Relaxed structures from a DFT study of Si on Hf's site next to interstitial H in HfO2 (P21/c)

They can include metastable forms and reference structures, such as a clean host or a free molecule. Learned potentials proposed many of the starting structures, and made any amorphous part.

A periodic cell (HHf47O96Si, charge +1), relaxed in HSE06:
145
Lattice="-4.2463 10.3485 -5.2284 4.2463 10.3485 5.2284 11.134 -5.1742 -5.2284" pbc="T T T"
Hf 7.746 7.541 -8.962
O 6.126 6.553 -8.146
O 6.709 3.852 -7.728
O 6.69 9.124 -7.734
H 7.449 4.091 -7.129
O 3.451 6.851 -7.064
O 8.505 1.748 -7.035
O 8.437 6.947 -6.955
Hf 5.169 7.934 -6.819
Hf 5.106 2.794 -6.697
Hf -0.015 7.976 -6.748
Hf 7.34 0.206 -6.321
Hf 2.225 5.396 -6.314
Hf 2.233 10.544 -6.315
Hf 7.343 10.572 -6.317
O 9.06 -0.876 -6.031
O 3.898 4.276 -6.005
O 8.664 4.541 -6.013
O 3.936 9.442 -6.028
O -1.208 9.452 -5.997
O 9.04 9.453 -5.984
Si 7.806 5.935 -5.855
O 6.216 6.371 -5.512
O 10.919 -3.855 -5.411
O 5.76 1.243 -5.36
O 10.902 1.324 -5.356
O 10.904 11.672 -5.364
O 0.654 6.497 -5.325
O 10.889 6.503 -5.348
O 0.645 11.669 -5.335
O 5.777 11.67 -5.349
O 1.118 9.014 -5.112
O 6.218 8.972 -5.106
O 6.105 3.689 -5.028
O 8.099 0.9 -4.45
O 3.028 6.111 -4.477
O 8.104 11.263 -4.454
O 8.326 6.331 -4.355
O -2.171 11.239 -4.42
O 2.962 11.228 -4.438
Hf 4.662 10.14 -4.16
Hf 9.792 -0.208 -4.145
Hf 4.687 4.89 -4.141
Hf 9.853 4.952 -4.059
Hf -0.46 10.143 -4.142
Hf 9.799 10.146 -4.13
Hf 9.797 15.351 -4.145
Hf 12.021 12.689 -3.753
Hf 6.891 2.351 -3.696
Hf 12.019 2.356 -3.71
Hf 1.794 7.548 -3.715
Hf 12.035 7.549 -3.696
Hf 1.777 12.716 -3.705
Hf 6.927 12.736 -3.691
Hf 6.892 7.655 -3.608
O 8.593 -1.669 -3.393
O 3.467 3.498 -3.37
O 8.589 3.523 -3.401
O -1.676 8.668 -3.378
O 3.476 8.665 -3.39
O -1.655 13.818 -3.357
O 3.486 13.811 -3.408
O 8.651 13.841 -3.369
O 8.569 8.761 -3.302
O 5.352 6.448 -2.809
O 5.331 1.256 -2.722
O 10.447 1.278 -2.741
O 10.471 6.421 -2.701
O 0.164 6.472 -2.715
O 0.185 11.619 -2.721
O 5.345 11.61 -2.738
O 10.474 11.598 -2.744
O 5.339 16.784 -2.712
O 5.801 -1.263 -2.496
O 0.674 3.94 -2.509
O 5.795 3.92 -2.454
O 10.943 3.914 -2.506
O 0.662 9.1 -2.504
O 5.792 9.101 -2.48
O 10.937 9.075 -2.496
O 0.682 14.267 -2.487
O 5.809 14.271 -2.502
O 2.523 1.695 -1.825
O 7.659 1.7 -1.806
O 12.775 1.685 -1.849
O 2.523 6.849 -1.845
O 7.652 6.882 -1.796
O 12.783 6.88 -1.826
O 2.521 12.043 -1.823
O 7.657 12.042 -1.815
O 2.518 17.231 -1.814
Hf -0.901 7.938 -1.581
Hf -0.892 2.801 -1.542
Hf 4.234 2.794 -1.505
Hf 9.354 2.797 -1.517
Hf 4.21 7.974 -1.522
Hf 9.368 7.991 -1.487
Hf 4.245 13.146 -1.537
Hf -0.86 13.19 -1.509
Hf 1.338 0.209 -1.099
Hf 1.336 5.379 -1.082
Hf 6.465 5.385 -1.08
Hf 11.592 5.394 -1.074
Hf 1.326 10.578 -1.102
Hf 6.463 10.573 -1.072
Hf 1.348 15.74 -1.099
O 3.025 4.263 -0.76
O 8.175 4.292 -0.781
O 13.292 4.289 -0.793
O 3.002 9.433 -0.78
O 3.055 14.638 -0.797
O 8.143 9.433 -0.739
O 4.886 6.493 -0.143
O 10.006 6.499 -0.097
O 4.883 11.671 -0.125
O 0.23 3.832 0.111
O 5.355 3.84 0.136
O 10.496 3.839 0.115
O 0.071 9.013 0.06
O 5.341 9.014 0.117
O 10.498 9.003 0.119
O 0.238 14.194 0.115
O 5.373 14.189 0.112
O 0.229 19.361 0.117
O 7.2 6.049 0.809
O 2.08 6.059 0.786
O 12.326 6.066 0.774
O 2.051 11.207 0.791
O 7.214 11.249 0.794
O 2.092 16.395 0.793
Hf 3.781 4.946 1.097
Hf 8.923 4.96 1.095
Hf 3.781 10.13 1.086
Hf 8.918 10.128 1.099
Hf 3.803 15.3 1.075
Hf 6.018 7.545 1.523
Hf 11.148 7.547 1.539
Hf 6.018 12.718 1.526
O 2.575 8.649 1.817
O 7.715 8.651 1.848
O 2.611 13.808 1.802
O 4.451 6.43 2.485
O 4.453 11.611 2.47
O 4.903 9.092 2.727
Hf 3.343 7.982 3.696

A periodic cell (HHf47O96Si, charge -1), relaxed in HSE06:
145
Lattice="-4.2463 10.3485 -5.2284 4.2463 10.3485 5.2284 11.134 -5.1742 -5.2284" pbc="T T T"
Hf 7.773 7.553 -8.942
O 6.203 6.503 -7.984
O 6.683 9.108 -7.74
O 6.53 4.059 -7.649
O 8.614 1.638 -7.148
O 3.406 6.882 -7.055
O 8.535 6.863 -7.067
Hf 5.142 2.787 -6.785
Hf -0.021 7.965 -6.757
Hf 5.124 7.98 -6.77
Hf 7.27 0.194 -6.307
Hf 2.237 5.385 -6.319
Hf 7.319 5.395 -6.334
Hf 2.213 10.555 -6.312
Hf 7.347 10.558 -6.31
O 9.038 -0.886 -6.021
O 3.916 4.285 -6.004
O 9.059 4.26 -6.045
O 9.005 9.412 -6.01
O -1.19 9.475 -6.029
O 3.917 9.464 -6.02
O 10.778 11.527 -5.52
O 5.77 6.504 -5.356
O 10.906 -3.776 -5.339
O 5.757 1.342 -5.262
O 10.915 1.351 -5.331
O 0.65 6.494 -5.34
O 10.895 6.499 -5.344
O 0.625 11.664 -5.325
O 5.759 11.673 -5.347
O 6.254 3.843 -5.085
O 1.118 9.013 -5.104
O 6.232 9.012 -5.121
O 8.115 0.944 -4.497
O 2.963 6.058 -4.429
O 8.093 6.056 -4.433
O -2.181 11.184 -4.408
O 2.953 11.237 -4.434
O 8.068 11.219 -4.427
Hf 4.681 4.948 -4.15
Hf -0.447 10.159 -4.163
Hf 9.787 -0.204 -4.15
Hf 9.79 4.964 -4.133
Hf 4.674 10.138 -4.148
Hf 9.837 10.196 -4.13
Hf 9.819 15.268 -4.14
H 11.444 12.873 -3.888
Hf 6.889 2.376 -3.692
Hf 12.043 2.371 -3.665
Hf 1.781 7.54 -3.704
Hf 12.024 7.546 -3.699
Hf 6.92 7.557 -3.713
Hf 1.771 12.726 -3.696
Hf 6.895 12.719 -3.698
Si -2.65 7.308 -3.492
O 8.586 -1.664 -3.401
O 3.491 3.46 -3.406
O 8.602 3.481 -3.403
O -1.531 8.502 -3.439
O 3.482 8.648 -3.412
O 8.627 8.651 -3.406
O -1.632 13.815 -3.418
O 3.473 13.83 -3.397
O 8.584 13.8 -3.411
O 5.318 1.252 -2.695
O 10.439 1.263 -2.735
O 0.219 6.416 -2.718
O 5.338 6.437 -2.747
O 10.451 6.42 -2.734
O 0.209 11.605 -2.731
O 5.301 11.606 -2.734
O 5.333 16.782 -2.731
O 5.802 -1.257 -2.495
O 0.691 3.907 -2.5
O 5.797 3.917 -2.491
O 10.914 3.915 -2.499
O 10.979 9.034 -2.494
O 0.679 9.102 -2.475
O 5.81 9.1 -2.515
O 10.275 11.446 -2.54
O 0.668 14.274 -2.494
O 5.788 14.276 -2.494
O 2.513 1.727 -1.801
O 7.65 1.688 -1.827
O 12.758 1.692 -1.828
O 2.52 6.892 -1.817
O 7.648 6.881 -1.826
O 12.79 6.854 -1.828
O 2.522 12.066 -1.819
O 7.592 12.088 -1.795
O 2.517 17.223 -1.816
Hf -0.904 2.81 -1.52
Hf 4.224 2.795 -1.525
Hf 9.358 2.799 -1.527
Hf 4.244 7.979 -1.541
Hf 9.357 7.983 -1.543
Hf -0.915 13.157 -1.515
Hf 4.233 13.161 -1.521
Hf -0.789 8.005 -1.443
Hf 1.296 0.182 -1.088
Hf 1.347 5.385 -1.081
Hf 6.461 5.391 -1.099
Hf 11.587 5.382 -1.074
Hf 1.351 10.589 -1.078
Hf 6.463 10.57 -1.095
Hf 1.285 15.749 -1.106
O 13.18 4.206 -0.762
O 3.055 4.307 -0.804
O 8.159 4.284 -0.795
O 3.048 9.465 -0.799
O 8.173 9.469 -0.786
O 3.042 14.64 -0.764
O 4.893 6.5 -0.144
O 10.006 6.516 -0.112
O 4.89 11.679 -0.114
O 0.123 19.52 -0.076
O 5.361 3.833 0.117
O 10.457 3.841 0.124
O 0.241 3.888 0.114
O 0.258 9.033 0.136
O 5.365 9.009 0.085
O 10.494 9.033 0.111
O 0.252 14.181 0.12
O 5.383 14.179 0.121
O 2.091 6.064 0.791
O 7.204 6.05 0.782
O 12.34 6.068 0.793
O 2.094 11.235 0.787
O 7.193 11.201 0.817
O 2.126 16.424 0.812
Hf 3.798 4.963 1.083
Hf 8.913 4.963 1.087
Hf 3.804 10.124 1.082
Hf 8.915 10.135 1.101
Hf 3.853 15.259 1.088
Hf 11.151 7.539 1.524
Hf 6.022 7.551 1.508
Hf 6.032 12.698 1.544
O 7.748 8.622 1.817
O 2.604 8.659 1.839
O 2.616 13.82 1.818
O 4.475 6.437 2.443
O 4.446 11.591 2.5
O 4.958 9.078 2.666
Hf 3.37 7.978 3.728

A periodic cell (HHf47O96Si, charge +1), relaxed in DD-r2SCAN (22% exact exchange):
145
Lattice="-4.2408 10.328 -5.2028 4.2408 10.328 5.2028 11.0645 -5.164 -5.2028" pbc="T T T"
Hf 7.683 7.531 -8.918
O 6.071 6.538 -8.097
O 6.661 3.857 -7.701
O 6.643 9.109 -7.7
H 7.403 4.086 -7.11
O 8.426 1.769 -6.986
O 3.401 6.862 -7.013
O 8.366 6.942 -6.903
Hf 5.126 7.918 -6.782
Hf 5.069 2.79 -6.669
Hf -0.031 7.961 -6.715
Hf 7.286 0.208 -6.291
Hf 2.196 5.386 -6.284
Hf 2.203 10.525 -6.285
Hf 7.288 10.551 -6.287
O 9.015 -0.849 -6.021
O 3.883 4.292 -5.997
O 8.628 4.537 -6.002
O 3.914 9.446 -6.015
O -1.203 9.46 -5.989
O 8.992 9.452 -5.973
Si 7.746 5.91 -5.824
O 6.159 6.353 -5.481
O 10.845 -3.842 -5.379
O 5.712 1.25 -5.329
O 10.826 1.333 -5.326
O 0.63 6.491 -5.295
O 10.811 6.495 -5.316
O 0.622 11.653 -5.306
O 5.729 11.652 -5.318
O 10.829 11.653 -5.335
O 1.105 8.999 -5.091
O 6.181 8.953 -5.086
O 6.084 3.689 -5.019
O 8.036 0.883 -4.412
O 2.99 6.085 -4.439
O -2.184 11.203 -4.385
O 2.921 11.189 -4.398
O 8.038 11.221 -4.414
O 8.25 6.283 -4.319
Hf 9.736 -0.2 -4.125
Hf 4.666 4.892 -4.132
Hf -0.466 10.13 -4.123
Hf 4.63 10.126 -4.138
Hf 9.744 10.131 -4.112
Hf 9.743 15.326 -4.126
Hf 9.803 4.948 -4.037
Hf 6.849 2.355 -3.68
Hf 11.95 2.358 -3.693
Hf 1.771 7.539 -3.695
Hf 11.967 7.543 -3.679
Hf 1.757 12.699 -3.689
Hf 6.883 12.717 -3.674
Hf 11.951 12.668 -3.739
Hf 6.849 7.643 -3.592
O 8.556 -1.679 -3.393
O 3.46 3.479 -3.377
O 8.556 3.5 -3.4
O -1.666 8.638 -3.38
O 3.463 8.634 -3.389
O -1.645 13.776 -3.356
O 3.475 13.767 -3.41
O 8.615 13.796 -3.374
O 8.537 8.719 -3.309
O 5.313 6.439 -2.791
O 5.293 1.257 -2.706
O 10.384 1.276 -2.722
O 10.408 6.413 -2.682
O 0.149 6.461 -2.697
O 0.172 11.598 -2.704
O 5.305 11.589 -2.72
O 10.408 11.579 -2.727
O 5.3 16.753 -2.694
O 5.773 -1.255 -2.488
O 0.672 3.939 -2.503
O 5.772 3.92 -2.454
O 10.893 3.912 -2.496
O 0.655 9.088 -2.494
O 5.764 9.091 -2.474
O 10.885 9.065 -2.49
O 0.678 14.243 -2.484
O 5.781 14.248 -2.494
O 2.494 1.717 -1.801
O 7.604 1.721 -1.78
O 12.696 1.704 -1.823
O 2.492 6.86 -1.818
O 7.597 6.893 -1.768
O 12.703 6.892 -1.799
O 2.489 12.045 -1.796
O 7.602 12.043 -1.789
O 2.486 17.223 -1.786
Hf -0.91 7.936 -1.565
Hf -0.888 2.797 -1.535
Hf 4.213 2.793 -1.503
Hf 9.307 2.792 -1.508
Hf 4.189 7.959 -1.516
Hf 9.322 7.976 -1.48
Hf 4.222 13.122 -1.53
Hf -0.859 13.161 -1.505
Hf 1.328 0.211 -1.097
Hf 1.322 5.372 -1.079
Hf 6.43 5.375 -1.076
Hf 11.534 5.385 -1.067
Hf 1.316 10.557 -1.097
Hf 6.428 10.554 -1.068
Hf 1.338 15.708 -1.097
O 3.022 4.279 -0.775
O 8.149 4.308 -0.796
O 13.242 4.304 -0.809
O 3.003 9.44 -0.795
O 8.118 9.44 -0.757
O 3.055 14.635 -0.813
O 4.856 6.486 -0.138
O 9.954 6.494 -0.092
O 4.853 11.656 -0.119
O 0.236 3.827 0.106
O 5.338 3.835 0.126
O 10.454 3.834 0.11
O 0.088 9.002 0.058
O 5.324 8.998 0.11
O 10.456 8.989 0.113
O 0.247 14.167 0.107
O 5.355 14.165 0.106
O 0.238 19.323 0.108
O 2.057 6.03 0.799
O 7.154 6.02 0.824
O 12.258 6.038 0.788
O 2.029 11.168 0.806
O 7.168 11.21 0.808
O 2.069 16.344 0.805
Hf 3.768 4.943 1.088
Hf 8.885 4.957 1.09
Hf 3.77 10.118 1.08
Hf 8.881 10.115 1.093
Hf 3.791 15.278 1.071
Hf 5.993 7.537 1.514
Hf 11.099 7.54 1.531
Hf 5.996 12.703 1.518
O 2.586 8.615 1.789
O 7.701 8.615 1.818
O 2.621 13.764 1.773
O 4.431 6.419 2.476
O 4.435 11.591 2.463
O 4.896 9.08 2.706
Hf 3.342 7.966 3.676

A periodic cell (HHf47O96Si, charge -1), relaxed in DD-r2SCAN (22% exact exchange):
145
Lattice="-4.2408 10.328 -5.2028 4.2408 10.328 5.2028 11.0645 -5.164 -5.2028" pbc="T T T"
Hf 7.709 7.54 -8.898
O 6.144 6.488 -7.939
O 6.635 9.09 -7.706
O 6.486 4.051 -7.614
O 8.539 1.651 -7.102
O 3.355 6.887 -6.999
O 8.462 6.865 -7.016
Hf 5.102 2.778 -6.751
Hf -0.038 7.946 -6.721
Hf 5.081 7.961 -6.734
Hf 7.218 0.191 -6.276
Hf 2.206 5.37 -6.287
Hf 7.265 5.381 -6.301
Hf 2.182 10.531 -6.278
Hf 7.292 10.534 -6.279
O 8.99 -0.867 -6.006
O 3.892 4.294 -5.989
O 9.009 4.266 -6.028
O 8.955 9.408 -5.996
O -1.187 9.476 -6.015
O 3.894 9.465 -6.005
O 10.704 11.505 -5.485
O 10.83 -3.771 -5.307
O 10.84 1.349 -5.298
O 0.625 6.484 -5.308
O 5.72 6.492 -5.323
O 10.819 6.487 -5.312
O 0.601 11.644 -5.292
O 5.709 11.652 -5.314
O 5.709 1.341 -5.233
O 6.215 3.833 -5.064
O 1.103 8.993 -5.081
O 6.193 8.991 -5.1
O 8.052 0.925 -4.458
O 2.921 6.024 -4.387
O 8.029 6.026 -4.393
O -2.196 11.144 -4.369
O 2.912 11.194 -4.392
O 8.002 11.177 -4.388
Hf 9.731 -0.202 -4.128
Hf 4.647 4.94 -4.128
Hf 9.732 4.956 -4.11
Hf -0.458 10.14 -4.138
Hf 4.642 10.12 -4.126
Hf 9.776 10.175 -4.108
Hf 9.765 15.24 -4.119
H 11.375 12.843 -3.864
Hf 6.843 2.374 -3.672
Hf 1.76 7.528 -3.685
Hf 6.874 7.545 -3.693
Hf 11.954 7.533 -3.681
Hf 1.75 12.704 -3.676
Hf 6.851 12.696 -3.678
Hf 11.974 2.369 -3.646
Si -2.651 7.293 -3.473
O 8.547 -1.678 -3.398
O 3.479 3.432 -3.405
O 8.564 3.455 -3.4
O -1.526 8.47 -3.438
O 3.469 8.61 -3.412
O 8.587 8.615 -3.403
O -1.618 13.767 -3.42
O 3.461 13.782 -3.396
O 8.548 13.754 -3.41
O 5.279 1.247 -2.676
O 10.375 1.257 -2.714
O 0.202 6.401 -2.699
O 5.297 6.422 -2.727
O 10.386 6.406 -2.713
O 0.194 11.579 -2.711
O 5.263 11.581 -2.713
O 5.293 16.746 -2.71
O 5.773 -1.252 -2.485
O 0.687 3.902 -2.492
O 5.768 3.911 -2.482
O 10.86 3.908 -2.49
O 10.923 9.018 -2.484
O 0.672 9.084 -2.468
O 5.781 9.084 -2.506
O 10.212 11.42 -2.526
O 0.664 14.248 -2.486
O 5.76 14.249 -2.485
O 2.48 1.746 -1.773
O 7.593 1.704 -1.798
O 12.68 1.707 -1.802
O 2.486 6.9 -1.789
O 7.591 6.887 -1.798
O 12.71 6.859 -1.802
O 2.49 12.062 -1.791
O 7.54 12.082 -1.768
O 2.487 17.208 -1.79
Hf -0.902 2.8 -1.511
Hf 4.201 2.787 -1.515
Hf 9.31 2.79 -1.517
Hf 4.22 7.959 -1.532
Hf 9.309 7.964 -1.532
Hf -0.911 13.127 -1.507
Hf 4.21 13.131 -1.513
Hf -0.788 7.985 -1.436
Hf 1.288 0.179 -1.083
Hf 1.336 5.371 -1.076
Hf 6.425 5.377 -1.092
Hf 11.526 5.369 -1.067
Hf 6.428 10.547 -1.089
Hf 1.34 10.564 -1.072
Hf 1.276 15.717 -1.098
O 13.13 4.219 -0.777
O 3.054 4.32 -0.818
O 8.132 4.295 -0.807
O 3.045 9.467 -0.812
O 8.144 9.469 -0.796
O 3.038 14.629 -0.774
O 4.862 6.49 -0.136
O 9.95 6.504 -0.104
O 4.861 11.658 -0.108
O 0.133 19.475 -0.073
O 5.343 3.824 0.113
O 10.415 3.831 0.12
O 0.247 3.875 0.109
O 0.264 9.012 0.131
O 5.346 8.989 0.081
O 10.448 9.012 0.109
O 0.257 14.15 0.115
O 5.362 14.15 0.117
O 2.069 6.031 0.805
O 7.157 6.018 0.798
O 12.269 6.038 0.808
O 2.073 11.194 0.8
O 7.146 11.159 0.832
O 2.103 16.376 0.826
Hf 3.785 4.956 1.079
Hf 8.875 4.956 1.083
Hf 3.791 10.107 1.078
Hf 8.876 10.118 1.098
Hf 3.839 15.232 1.083
Hf 5.997 7.539 1.5
Hf 11.099 7.526 1.518
Hf 6.006 12.677 1.537
O 2.612 8.622 1.813
O 7.73 8.585 1.793
O 2.621 13.776 1.794
O 4.455 6.424 2.437
O 4.425 11.567 2.493
O 4.949 9.064 2.65
Hf 3.369 7.958 3.712

A periodic cell (HHf47O96Si, charge +1), relaxed in r2SCAN:
145
Lattice="-4.2421 10.3633 -5.2226 4.2421 10.3633 5.2226 11.0983 -5.1817 -5.2226" pbc="T T T"
Hf 7.713 7.551 -8.953
O 6.095 6.559 -8.13
O 6.689 3.869 -7.73
O 6.674 9.141 -7.728
H 7.438 4.104 -7.135
O 8.459 1.774 -7.011
O 3.421 6.886 -7.036
O 8.399 6.968 -6.93
Hf 5.151 7.949 -6.807
Hf 5.092 2.805 -6.694
Hf -0.019 7.993 -6.739
Hf 7.31 0.213 -6.317
Hf 2.209 5.409 -6.309
Hf 2.217 10.566 -6.311
Hf 7.313 10.592 -6.313
O 9.043 -0.851 -6.046
O 3.9 4.309 -6.023
O 8.662 4.547 -6.03
O -1.197 9.494 -6.016
O 3.932 9.479 -6.042
O 9.022 9.487 -5.999
Si 7.774 5.929 -5.847
O 6.177 6.377 -5.506
O 10.875 -3.855 -5.402
O 5.73 1.256 -5.352
O 10.858 11.693 -5.358
O 10.855 1.338 -5.349
O 0.635 6.514 -5.317
O 10.842 6.519 -5.337
O 0.629 11.694 -5.328
O 5.748 11.693 -5.34
O 1.12 9.029 -5.108
O 6.206 8.983 -5.104
O 6.111 3.704 -5.036
O 3.003 6.104 -4.452
O 8.062 0.885 -4.427
O -2.181 11.24 -4.399
O 2.937 11.227 -4.412
O 8.064 11.258 -4.427
O 8.275 6.295 -4.329
Hf 4.649 10.156 -4.153
Hf 9.767 -0.206 -4.139
Hf 4.682 4.905 -4.145
Hf -0.459 10.161 -4.137
Hf 9.774 10.16 -4.126
Hf 9.774 15.374 -4.14
Hf 9.836 4.958 -4.049
Hf 11.981 12.707 -3.756
Hf 6.869 2.357 -3.695
Hf 11.982 2.361 -3.709
Hf 1.779 7.561 -3.71
Hf 11.999 7.563 -3.694
Hf 1.765 12.737 -3.704
Hf 6.902 12.755 -3.69
Hf 6.867 7.664 -3.609
O 8.579 -1.686 -3.41
O 3.472 3.489 -3.392
O 8.58 3.51 -3.416
O -1.665 8.666 -3.398
O 3.475 8.662 -3.406
O -1.645 13.823 -3.371
O 3.487 13.813 -3.426
O 8.637 13.843 -3.39
O 8.562 8.745 -3.326
O 5.326 6.459 -2.804
O 5.306 1.261 -2.718
O 10.408 1.28 -2.735
O 10.433 6.433 -2.692
O 0.149 6.484 -2.709
O 0.173 11.637 -2.717
O 5.318 11.628 -2.733
O 10.432 11.617 -2.74
O 5.313 16.81 -2.706
O 5.794 -1.258 -2.496
O 5.792 3.934 -2.461
O 10.927 3.925 -2.501
O 0.681 3.954 -2.51
O 0.663 9.121 -2.501
O 5.786 9.122 -2.483
O 10.918 9.097 -2.497
O 0.688 14.293 -2.49
O 5.802 14.297 -2.501
O 2.504 1.724 -1.805
O 7.626 1.728 -1.783
O 12.729 1.711 -1.826
O 2.502 6.885 -1.821
O 7.618 6.918 -1.771
O 12.737 6.916 -1.802
O 2.5 12.087 -1.8
O 7.623 12.086 -1.793
O 2.496 17.282 -1.791
Hf -0.909 7.967 -1.57
Hf -0.886 2.812 -1.539
Hf 4.227 2.807 -1.506
Hf 9.333 2.807 -1.511
Hf 4.203 7.992 -1.52
Hf 9.347 8.008 -1.484
Hf -0.856 13.211 -1.508
Hf 4.236 13.172 -1.533
Hf 1.332 0.217 -1.103
Hf 1.325 5.396 -1.084
Hf 6.445 5.399 -1.082
Hf 11.561 5.409 -1.072
Hf 1.319 10.599 -1.102
Hf 6.442 10.595 -1.074
Hf 1.341 15.767 -1.103
O 3.029 4.295 -0.781
O 8.167 4.324 -0.801
O 13.272 4.32 -0.814
O 3.011 9.474 -0.802
O 8.138 9.475 -0.764
O 3.061 14.685 -0.818
O 4.864 6.51 -0.141
O 9.972 6.517 -0.093
O 4.861 11.696 -0.122
O 0.24 3.839 0.108
O 5.353 3.847 0.129
O 10.481 3.846 0.113
O 0.092 9.031 0.061
O 5.34 9.029 0.112
O 10.483 9.02 0.116
O 0.251 14.215 0.11
O 5.371 14.213 0.109
O 0.241 19.389 0.109
O 7.171 6.039 0.829
O 2.062 6.05 0.805
O 12.285 6.058 0.794
O 2.035 11.206 0.812
O 7.184 11.247 0.814
O 2.074 16.4 0.811
Hf 3.776 4.954 1.095
Hf 8.905 4.97 1.096
Hf 3.779 10.148 1.085
Hf 8.901 10.146 1.099
Hf 3.799 15.327 1.077
Hf 6.002 7.558 1.517
Hf 11.119 7.561 1.535
Hf 6.005 12.742 1.522
O 2.587 8.644 1.793
O 7.714 8.644 1.821
O 2.623 13.811 1.778
O 4.433 6.44 2.483
O 4.438 11.63 2.47
O 4.907 9.112 2.718
Hf 3.345 7.999 3.691

A periodic cell (HHf47O96Si, charge -1), relaxed in r2SCAN:
145
Lattice="-4.2421 10.3633 -5.2226 4.2421 10.3633 5.2226 11.0983 -5.1817 -5.2226" pbc="T T T"
Hf 7.739 7.561 -8.934
O 6.168 6.508 -7.971
O 6.666 9.121 -7.733
O 6.519 4.062 -7.643
O 8.569 1.658 -7.123
O 3.376 6.911 -7.025
O 8.494 6.89 -7.04
Hf 5.126 2.793 -6.774
Hf 5.106 7.993 -6.758
Hf -0.026 7.978 -6.745
Hf 7.242 0.196 -6.301
Hf 2.22 5.394 -6.313
Hf 7.291 5.405 -6.326
Hf 2.196 10.572 -6.304
Hf 7.316 10.575 -6.305
O 9.038 4.281 -6.052
O 9.019 -0.87 -6.032
O 3.909 4.309 -6.015
O 8.984 9.442 -6.023
O -1.182 9.508 -6.041
O 3.912 9.498 -6.032
O 10.734 11.547 -5.507
O 10.859 -3.783 -5.329
O 5.726 1.347 -5.255
O 10.87 1.355 -5.32
O 0.632 6.507 -5.33
O 5.739 6.515 -5.346
O 10.849 6.511 -5.335
O 0.607 11.684 -5.315
O 5.727 11.692 -5.336
O 6.24 3.845 -5.082
O 1.118 9.023 -5.099
O 6.219 9.021 -5.117
O 8.077 0.925 -4.47
O 2.937 6.045 -4.402
O 8.055 6.045 -4.407
O -2.192 11.182 -4.384
O 2.927 11.231 -4.406
O 8.029 11.215 -4.402
Hf -0.45 10.172 -4.153
Hf 9.761 -0.208 -4.142
Hf 4.666 4.952 -4.142
Hf 9.763 4.968 -4.124
Hf 4.661 10.15 -4.14
Hf 9.808 10.206 -4.122
Hf 9.795 15.288 -4.133
H 11.401 12.881 -3.878
Hf 6.864 2.378 -3.687
Hf 12.005 2.372 -3.661
Hf 1.768 7.548 -3.701
Hf 6.894 7.565 -3.709
Hf 11.985 7.554 -3.697
Hf 1.759 12.743 -3.692
Hf 6.871 12.734 -3.694
Si -2.653 7.316 -3.484
O -1.526 8.504 -3.451
O 8.571 -1.686 -3.415
O 3.491 3.443 -3.421
O 8.588 3.466 -3.416
O 3.481 8.639 -3.428
O 8.611 8.644 -3.42
O -1.618 13.814 -3.435
O 3.473 13.829 -3.412
O 8.573 13.8 -3.425
O 5.291 1.25 -2.689
O 10.398 1.26 -2.727
O 0.205 6.422 -2.711
O 5.31 6.443 -2.74
O 10.411 6.428 -2.726
O 0.196 11.618 -2.724
O 5.276 11.619 -2.726
O 5.306 16.803 -2.723
O 5.794 -1.256 -2.493
O 0.696 3.915 -2.498
O 5.789 3.925 -2.49
O 10.892 3.923 -2.497
O 0.683 9.117 -2.475
O 5.802 9.116 -2.513
O 10.956 9.051 -2.493
O 10.234 11.46 -2.538
O 0.674 14.298 -2.494
O 5.781 14.298 -2.492
O 7.614 1.712 -1.802
O 12.711 1.715 -1.805
O 2.491 1.752 -1.777
O 2.497 6.924 -1.793
O 7.614 6.911 -1.802
O 12.743 6.883 -1.806
O 2.501 12.104 -1.796
O 7.562 12.124 -1.773
O 2.497 17.267 -1.794
Hf -0.9 2.815 -1.516
Hf 4.215 2.8 -1.519
Hf 9.335 2.805 -1.521
Hf 4.234 7.992 -1.536
Hf 9.334 7.997 -1.537
Hf -0.909 13.178 -1.512
Hf 4.224 13.182 -1.516
Hf -0.784 8.019 -1.44
Hf 1.29 0.183 -1.089
Hf 1.339 5.394 -1.082
Hf 6.44 5.4 -1.099
Hf 11.553 5.393 -1.073
Hf 1.344 10.606 -1.078
Hf 6.442 10.588 -1.094
Hf 1.279 15.775 -1.104
O 13.16 4.234 -0.782
O 3.061 4.336 -0.824
O 8.151 4.311 -0.813
O 3.052 9.5 -0.818
O 8.162 9.502 -0.802
O 3.044 14.678 -0.78
O 4.871 6.512 -0.139
O 9.97 6.528 -0.107
O 4.868 11.698 -0.11
O 0.137 19.541 -0.069
O 5.358 3.836 0.115
O 10.442 3.843 0.123
O 0.251 3.888 0.111
O 0.269 9.043 0.135
O 5.362 9.019 0.084
O 10.476 9.042 0.111
O 0.26 14.198 0.118
O 5.379 14.198 0.12
O 7.174 6.038 0.803
O 2.074 6.051 0.811
O 12.297 6.057 0.813
O 2.078 11.232 0.807
O 7.163 11.197 0.837
O 2.108 16.429 0.829
Hf 3.794 4.968 1.084
Hf 8.896 4.968 1.089
Hf 3.799 10.137 1.084
Hf 8.897 10.147 1.104
Hf 3.848 15.28 1.089
Hf 11.12 7.547 1.522
Hf 6.007 7.559 1.504
Hf 6.016 12.715 1.542
O 7.743 8.614 1.796
O 2.613 8.65 1.818
O 2.623 13.821 1.798
O 4.458 6.445 2.444
O 4.428 11.604 2.501
O 4.96 9.094 2.664
Hf 3.372 7.989 3.728
